Relaxed structures from a DFT study of an O vacancy holding one H in amorphous In-Zn oxide (In:Zn = 5:1)

They can include metastable forms and reference structures, such as a clean host or a free molecule. Learned potentials proposed many of the starting structures, and made any amorphous part.

A periodic cell (HIn60O101Zn12, charge +1), relaxed in r2SCAN:
174
Lattice="13.2524 0 0 0 13.2524 0 0 0 13.2524" pbc="T T T"
O 12.243 5.452 0.042
In 10.761 6.903 0.028
In 6.789 9.678 0.05
O 4.272 2.316 0.178
In 7.452 6.456 0.298
O 4.685 9.867 0.263
Zn 4.244 11.711 0.367
O 6.364 4.697 0.526
In 10.066 11.524 0.597
O 11.37 2.819 0.712
O 8.777 -0.001 0.791
O 6.02 12.671 0.79
O 1.659 4.08 0.908
Zn 9.724 4.341 1.105
O 1.526 9.302 1.251
O 3.061 12.941 1.348
O 6.835 8.103 1.382
O 11.679 10.222 1.505
O 8.433 10.499 1.455
In 12.906 8.432 1.644
In 10.09 1.367 1.727
In 4.816 1.016 1.769
In 1.68 2.135 1.779
In 12.645 4.379 1.768
In 2.444 5.83 1.771
In 12.984 11.944 1.769
O 10.986 7.646 1.999
O 8.418 5.741 2.087
O 11.061 12.761 2.068
O 8.816 2.981 2.219
O 3.575 7.568 2.3
In 6.998 4.128 2.435
O 0.388 6.399 2.434
In 7.281 12.03 2.469
O 0.605 0.47 2.585
Zn 10.152 9.521 2.641
O 10.895 4.752 2.865
O 5.981 2.381 3.005
O 3.238 1.784 3.114
Zn 7.316 8.609 3.079
In 2.505 9.364 3.127
O 0.417 3.243 3.166
O 0.866 11.06 3.32
H 0.271 6.497 3.391
In 2.435 12.769 3.383
In 9.89 6.557 3.483
O 5.601 13.014 3.509
O 8.416 0.047 3.634
O 3.003 4.995 3.63
O 3.578 11.027 3.659
O 10.936 1.654 3.753
O 6.838 10.416 3.944
O 5.744 4.894 3.966
O 9.101 8.477 3.953
In 4.406 6.853 4.129
In 4.322 3.27 4.195
In 9.818 3.409 4.203
O 10.782 10.633 4.233
In 12.998 1.431 4.279
In 10.302 12.796 4.294
Zn 1.255 4.393 4.549
O 6.404 7.533 4.484
In 6.828 1.128 4.686
O 2.844 8.304 4.947
In 12.806 10.837 4.942
In 5.221 11.376 4.89
O 8.855 5.361 4.956
O 1.74 0.546 5.171
O 11.199 7.129 5.229
O 12.266 12.912 5.255
O 8.3 2.472 5.356
In 0.132 7.748 5.516
Zn 7.038 9.071 5.528
In 6.869 5.666 5.598
O 0.304 2.912 5.709
O 1.064 5.875 5.778
In 10.374 9.099 5.754
O 5.098 1.874 5.873
O 3.243 3.788 6.087
O 10.724 3.877 6.106
O 4.773 6.239 6.2
O 1.226 10.52 6.217
O 6.467 12.691 6.206
O 9.671 12.868 6.315
O 5.323 9.51 6.464
O 3.819 11.773 6.474
In 2.035 2.189 6.604
In 10.072 5.829 6.682
In 3.155 9.599 6.684
O 8.537 9.698 6.659
O 11.686 10.531 6.849
In 1.848 12.437 6.753
In 2.818 5.983 6.867
In 8.14 11.767 6.982
In 9.109 2.746 7.241
O 6.731 4.223 7.245
O 7.567 6.93 7.205
In 12.291 3.297 7.348
In 11.47 12.825 7.367
In 4.883 0.17 7.475
In 4.883 3.389 7.456
O 0.208 8.178 7.596
O 10.521 7.607 7.746
In 5.517 7.742 7.669
O 2.771 0.739 7.895
O 11.1 1.691 7.881
O 3.315 7.804 7.907
O 0.216 12.616 8.082
In 0.088 10.23 8.181
O 0.826 2.686 8.386
O 9.374 4.621 8.383
O 12.589 5.045 8.419
In 8.668 8.345 8.431
O 3.089 4.801 8.618
O 2.185 10.178 8.7
O 8.537 1.622 8.818
O 5.295 1.86 8.822
In 12.329 7.049 8.88
In 7.344 5.306 8.984
O 7.738 11.794 8.954
O 6.749 8.886 9.108
O 5.565 6.368 9.282
In 1.161 4.538 9.403
O 4.723 12.404 9.375
O 10.901 12.48 9.393
In 1.097 0.937 9.515
Zn 7.074 2.168 9.819
In 2.507 8.311 9.824
In 6.149 10.826 9.808
In 10.34 1.359 9.943
O 1.02 6.733 10.017
O 8.657 6.659 9.992
O 9.513 9.489 10.023
Zn 4.069 5.583 10.211
O 12.708 10.084 10.189
O 4.506 9.713 10.267
In 3.016 11.21 10.412
In 9.245 11.584 10.397
In 4.384 0.858 10.638
O 2.61 1.878 10.647
O 7.066 3.956 10.607
In 9.984 5.118 10.58
Zn 5.539 7.97 10.599
O 1.305 12.46 10.648
O 12.452 1.057 10.772
O 11.471 6.78 10.802
O 10.805 3.261 10.875
In 12.471 12.137 10.947
O 3.778 7.292 11.19
Zn 8.502 8.166 11.191
O 9.063 0.247 11.255
In 11.234 9.126 11.291
O 0.698 4.152 11.395
O 6.231 1.419 11.502
O 4.024 4.291 11.531
O 2.155 9.546 11.594
O 7.271 11.116 11.731
O 3.644 12.559 11.947
In 0.389 6.337 12.005
O 6.819 7.898 12.044
O 10.79 11.207 11.951
In 12.458 2.709 12.119
In 2.501 3.181 12.331
In 5.749 3.455 12.258
In 7.393 13.206 12.473
Zn 1.828 13.148 12.622
O 9.306 5.454 12.734
O 12.716 8.303 12.734
O 9.71 8.533 12.653
Zn 0.681 9.981 12.678
In 3.281 8.394 13.049
O 0.268 11.851 13.011
O 1.038 1.679 13.056
O 2.005 6.757 13.238

A periodic cell (HIn60O101Zn12, charge +1), relaxed in HSE06:
174
Lattice="13.2524 0 0 0 13.2524 0 0 0 13.2524" pbc="T T T"
O 2.053 6.779 -0.001
In 10.775 6.919 0.002
In 6.8 9.669 0.029
O 12.268 5.491 0.068
O 4.296 2.304 0.155
In 7.459 6.447 0.302
O 4.696 9.845 0.273
Zn 4.275 11.707 0.36
O 6.407 4.672 0.504
In 10.074 11.562 0.595
O 8.839 0.057 0.74
O 11.401 2.833 0.71
O 6.051 12.681 0.791
O 1.699 4.097 0.914
Zn 9.71 4.364 1.126
O 1.488 9.293 1.3
O 6.901 8.117 1.357
O 8.439 10.545 1.437
O 3.091 12.934 1.355
O 11.665 10.239 1.504
In 10.125 1.392 1.723
In 12.874 8.443 1.66
In 4.816 1.017 1.752
In 1.669 2.169 1.787
In 12.631 4.405 1.781
In 2.451 5.844 1.79
In 12.979 11.954 1.779
O 10.975 7.64 1.986
O 8.401 5.735 2.102
O 11.073 12.781 2.068
O 8.833 2.982 2.235
O 3.576 7.551 2.346
In 6.997 4.115 2.425
O 0.399 6.408 2.444
In 7.268 12.007 2.479
O 0.611 0.494 2.581
Zn 10.135 9.537 2.631
O 10.886 4.764 2.873
O 5.99 2.369 2.972
O 3.242 1.803 3.085
Zn 7.29 8.594 3.085
In 2.509 9.367 3.132
O 0.399 3.263 3.162
O 0.85 11.097 3.332
H 0.316 6.542 3.396
In 2.423 12.782 3.365
In 9.881 6.566 3.485
O 5.617 13.004 3.498
O 8.424 0.004 3.63
O 3.007 4.975 3.648
O 3.555 11.046 3.657
O 10.948 1.662 3.757
O 9.095 8.482 3.935
O 6.798 10.403 3.937
O 5.762 4.866 3.973
In 4.332 3.264 4.171
In 9.824 3.411 4.209
In 4.381 6.866 4.165
O 10.788 10.639 4.234
In 13.009 1.433 4.282
In 10.312 12.799 4.297
Zn 1.247 4.412 4.546
O 6.382 7.531 4.484
In 6.856 1.114 4.647
O 2.872 8.347 4.943
In 12.807 10.831 4.949
In 5.201 11.386 4.872
O 8.856 5.366 4.962
O 1.753 0.567 5.163
O 11.162 7.145 5.248
O 12.27 12.918 5.253
O 8.332 2.436 5.358
In 0.11 7.745 5.543
Zn 7.01 9.078 5.539
In 6.87 5.691 5.581
O 0.323 2.914 5.713
In 10.361 9.115 5.736
O 5.141 1.838 5.775
O 1.095 5.89 5.787
O 10.727 3.888 6.108
O 3.32 3.749 6.159
O 4.761 6.242 6.198
O 1.225 10.532 6.239
O 6.457 12.662 6.209
O 9.685 12.82 6.315
O 5.31 9.5 6.488
O 3.803 11.759 6.465
In 2.038 2.208 6.635
In 10.061 5.831 6.682
In 3.149 9.595 6.689
O 8.537 9.697 6.652
In 1.835 12.452 6.724
O 11.694 10.526 6.841
In 2.83 5.952 6.901
In 8.136 11.761 6.98
In 9.122 2.764 7.237
O 6.778 4.238 7.216
O 7.537 6.948 7.197
In 5.028 3.259 7.338
In 12.294 3.295 7.338
In 11.477 12.827 7.366
In 4.875 0.092 7.488
O 0.168 8.172 7.624
In 5.501 7.732 7.675
O 10.49 7.584 7.768
O 2.774 0.731 7.874
O 11.109 1.694 7.871
O 3.306 7.808 7.904
O 0.222 12.628 8.068
In 0.084 10.227 8.178
O 0.812 2.683 8.402
O 9.363 4.628 8.374
O 12.539 5.045 8.423
In 8.65 8.343 8.428
O 2.941 4.891 8.681
O 2.175 10.149 8.722
O 8.562 1.646 8.807
O 5.322 1.796 8.768
In 12.286 7.052 8.9
O 7.735 11.758 8.947
In 7.33 5.296 8.984
O 6.738 8.875 9.112
O 5.553 6.347 9.269
In 1.07 4.555 9.432
O 4.718 12.378 9.387
O 10.91 12.496 9.39
In 1.11 0.932 9.517
Zn 7.084 2.128 9.821
In 2.459 8.286 9.807
In 6.158 10.811 9.832
In 10.347 1.365 9.935
O 8.635 6.633 9.991
O 9.503 9.491 10.017
O 0.946 6.766 10.067
Zn 4.04 5.566 10.194
O 12.674 10.105 10.175
O 4.525 9.73 10.332
In 3.005 11.184 10.423
In 9.255 11.589 10.374
In 4.39 0.822 10.644
O 7.032 3.928 10.578
In 9.984 5.119 10.573
Zn 5.535 7.951 10.589
O 1.3 12.456 10.641
O 2.631 1.843 10.659
O 12.456 1.059 10.784
O 11.419 6.787 10.806
O 10.802 3.265 10.877
In 12.474 12.142 10.945
O 3.753 7.298 11.149
O 9.034 0.245 11.202
Zn 8.507 8.145 11.183
In 11.224 9.153 11.294
O 0.691 4.149 11.422
O 6.224 1.392 11.493
O 4.024 4.298 11.546
O 2.135 9.534 11.595
O 7.271 11.117 11.742
O 10.787 11.232 11.949
O 3.635 12.533 11.945
O 6.819 7.881 12.042
In 12.462 2.707 12.119
In 0.423 6.356 12.055
In 5.745 3.45 12.241
In 2.517 3.173 12.331
In 7.415 13.207 12.474
O 9.718 8.536 12.634
Zn 1.833 13.153 12.63
O 9.318 5.472 12.748
O 12.706 8.311 12.744
Zn 0.692 9.98 12.722
In 3.308 8.401 12.985
O 0.275 11.856 13.03
O 1.06 1.697 13.066
